Relaxed structures: Fm-3m Cu(100) on Pmmn CuTe(001)

10 cells of Cu(100) on 5 of CuTe(001), with [011] along [110]; the film is strained by +1.5% and −1.5% in the plane and +0.1% along its normal. The learned potential PET-MAD placed the film on the substrate, for up to three pairs of terminations. DFT then relaxed up to 6 Å on each side of the interface, with the rest of the substrate held and the rest of the film rigid, and the same atoms of each slab alone.

The interface (Cu90Te20), relaxed in r2SCAN+rVV10:
110
Lattice="3.1949 3.9844 0 -9.5846 7.9688 0 0 0 38.4" pbc="T T F"
Te -1.6 3.971 7.465
Te 1.595 3.971 7.465
Te -7.99 7.956 7.465
Te -4.795 7.956 7.465
Te -1.6 7.956 7.465
Cu -1.596 1.978 9.128
Cu -4.791 5.963 9.128
Cu -1.596 5.963 9.128
Cu -7.986 9.947 9.128
Cu -4.791 9.947 9.128
Cu -3.189 3.976 9.646
Cu 0.006 3.976 9.646
Cu -6.384 7.96 9.646
Cu -3.189 7.96 9.646
Cu -6.384 11.945 9.646
Te -0.003 1.985 11.3
Te -6.393 5.969 11.3
Te -3.198 5.969 11.3
Te -0.003 5.969 11.3
Te -6.393 9.953 11.3
Te -1.582 3.929 14.295
Te -4.794 4.038 14.296
Te 1.607 3.898 14.421
Te -4.789 8.049 14.429
Te -7.982 7.963 14.493
Cu -1.58 5.974 15.805
Cu -1.643 1.968 15.939
Cu -4.733 5.998 15.946
Cu 1.536 1.972 16.127
Cu -4.726 9.974 16.135
Cu -3.189 3.984 16.418
Cu -0.065 3.947 16.491
Cu -3.103 8.002 16.492
Cu 3.146 3.953 16.57
Cu -6.34 7.996 16.572
Te -3.107 5.968 18.124
Te -0.07 5.982 18.124
Te -0.126 1.97 18.308
Te -6.251 5.997 18.311
Te -6.385 9.959 18.366
Cu 3.07 3.835 20.422
Cu -6.255 8.113 20.421
Cu -0.437 3.459 20.492
Cu -2.403 4.97 20.509
Cu 1.16 5.424 20.457
Cu -4.349 6.518 20.454
Cu -0.782 6.978 20.509
Cu -2.752 8.483 20.49
Cu -8.112 9.796 20.452
Cu -4.658 10.12 20.452
Cu -0.288 1.605 22.226
Cu -2.207 3.206 22.242
Cu 1.322 3.619 22.219
Cu -4.175 4.755 22.242
Cu -0.618 5.183 22.241
Cu -6.093 6.355 22.226
Cu -2.569 6.762 22.24
Cu -7.982 7.966 22.21
Cu -4.509 8.326 22.218
Cu -6.385 9.958 22.223
Cu -0.457 3.39 24.016
Cu -2.393 4.981 24.016
Cu 1.136 5.389 24.009
Cu -4.323 6.557 24.009
Cu -0.794 6.965 24.016
Cu -6.236 8.16 24.017
Cu -2.73 8.555 24.016
Cu -8.135 9.767 23.999
Cu -4.636 10.148 23.999
Cu -6.534 11.755 24.017
Cu -0.315 1.59 25.788
Cu -2.232 3.184 25.788
Cu 1.282 3.582 25.788
Cu -4.149 4.778 25.788
Cu -0.635 5.176 25.788
Cu -6.066 6.371 25.788
Cu -2.552 6.77 25.788
Cu -7.983 7.965 25.788
Cu -4.469 8.364 25.788
Cu -6.386 9.957 25.788
Cu -0.476 3.384 27.543
Cu -2.393 4.978 27.543
Cu 1.122 5.376 27.543
Cu -4.31 6.571 27.543
Cu -0.795 6.97 27.543
Cu -6.227 8.165 27.543
Cu -2.712 8.563 27.543
Cu -8.143 9.759 27.543
Cu -4.629 10.157 27.543
Cu -6.546 11.751 27.543
Cu -0.318 1.589 29.322
Cu -2.235 3.182 29.322
Cu 1.279 3.581 29.322
Cu -4.152 4.776 29.322
Cu -0.637 5.175 29.322
Cu -6.069 6.37 29.322
Cu -2.554 6.768 29.322
Cu -7.986 7.964 29.322
Cu -4.471 8.362 29.322
Cu -6.388 9.956 29.322
Cu -0.478 3.381 31.041
Cu -2.395 4.974 31.041
Cu 1.12 5.373 31.041
Cu -4.312 6.568 31.041
Cu -0.797 6.967 31.041
Cu -6.229 8.162 31.041
Cu -2.714 8.56 31.041
Cu -8.145 9.756 31.041
Cu -4.631 10.154 31.041
Cu -6.548 11.748 31.041

The strained slab of Fm-3m Cu(100) alone (Cu70), relaxed in r2SCAN+rVV10:
70
Lattice="3.1949 3.9844 0 -9.5846 7.9688 0 0 0 24" pbc="T T F"
Cu -0.471 3.385 6.731
Cu -2.391 4.976 6.73
Cu 1.126 5.377 6.731
Cu -4.306 6.571 6.73
Cu -0.794 6.968 6.73
Cu -6.225 8.164 6.73
Cu -2.709 8.564 6.731
Cu -8.14 9.759 6.73
Cu -4.627 10.156 6.731
Cu -6.543 11.751 6.73
Cu -0.312 1.592 8.452
Cu -2.23 3.184 8.452
Cu 1.285 3.584 8.452
Cu -4.147 4.778 8.452
Cu -0.633 5.176 8.452
Cu -6.064 6.372 8.452
Cu -2.55 6.77 8.452
Cu -7.981 7.965 8.452
Cu -4.466 8.364 8.452
Cu -6.384 9.958 8.452
Cu -0.473 3.384 10.229
Cu -2.389 4.978 10.229
Cu 1.125 5.376 10.229
Cu -4.306 6.571 10.229
Cu -0.792 6.97 10.229
Cu -6.223 8.165 10.229
Cu -2.709 8.563 10.229
Cu -8.14 9.759 10.229
Cu -4.626 10.157 10.229
Cu -6.543 11.751 10.229
Cu -0.312 1.591 12.001
Cu -2.229 3.185 12.001
Cu 1.285 3.583 12.001
Cu -4.146 4.779 12.001
Cu -0.632 5.177 12.001
Cu -6.063 6.372 12.001
Cu -2.549 6.771 12.001
Cu -7.98 7.966 12.001
Cu -4.466 8.364 12.001
Cu -6.382 9.958 12.001
Cu -0.473 3.385 13.756
Cu -2.39 4.979 13.756
Cu 1.125 5.377 13.756
Cu -4.307 6.572 13.756
Cu -0.792 6.971 13.756
Cu -6.223 8.166 13.756
Cu -2.709 8.564 13.756
Cu -8.14 9.76 13.756
Cu -4.626 10.158 13.756
Cu -6.543 11.752 13.756
Cu -0.315 1.589 15.535
Cu -2.232 3.183 15.535
Cu 1.283 3.582 15.535
Cu -4.149 4.777 15.535
Cu -0.634 5.175 15.535
Cu -6.066 6.371 15.535
Cu -2.551 6.769 15.535
Cu -7.983 7.965 15.535
Cu -4.468 8.363 15.535
Cu -6.385 9.957 15.535
Cu -0.475 3.382 17.254
Cu -2.392 4.975 17.254
Cu 1.123 5.374 17.254
Cu -4.308 6.569 17.254
Cu -0.794 6.968 17.254
Cu -6.225 8.163 17.254
Cu -2.711 8.561 17.254
Cu -8.142 9.757 17.254
Cu -4.628 10.155 17.254
Cu -6.545 11.749 17.254
